Relaxed surfaces of O11Zn8Ga2 (P-3m1)

Miller indices refer to the conventional cell with roughly a = 3.0 Å, c = 26.0 Å. A slab's termination, or an adsorbate's site, needn't be the most stable one. Unless it was free, the lattice is the bulk crystal's, which may come from another functional.

A (0001) slab (2 Ga, 11 O and 8 Zn atoms), relaxed in r2SCAN:
21
Lattice="3.0495 0 0 -1.5248 2.6409 0 0 0 38.1586" pbc="T T F"
O 1.525 0.88 6.963
Ga 0 1.761 7.633
O 0 1.761 9.412
Zn 1.525 0.88 10.527
O 0 0 11.753
Zn 0 1.761 12.973
O 1.525 0.88 14.195
Zn 0 0 15.415
O 0 1.761 16.637
Zn 1.525 0.88 17.858
O 0 0 19.079
Zn 0 1.761 20.301
O 1.525 0.88 21.522
Zn 0 0 22.744
O 0 1.761 23.964
Zn 1.525 0.88 25.186
O 0 0 26.406
Zn 0 1.761 27.632
O 1.525 0.88 28.747
Ga 1.525 0.88 30.526
O 0 1.761 31.195
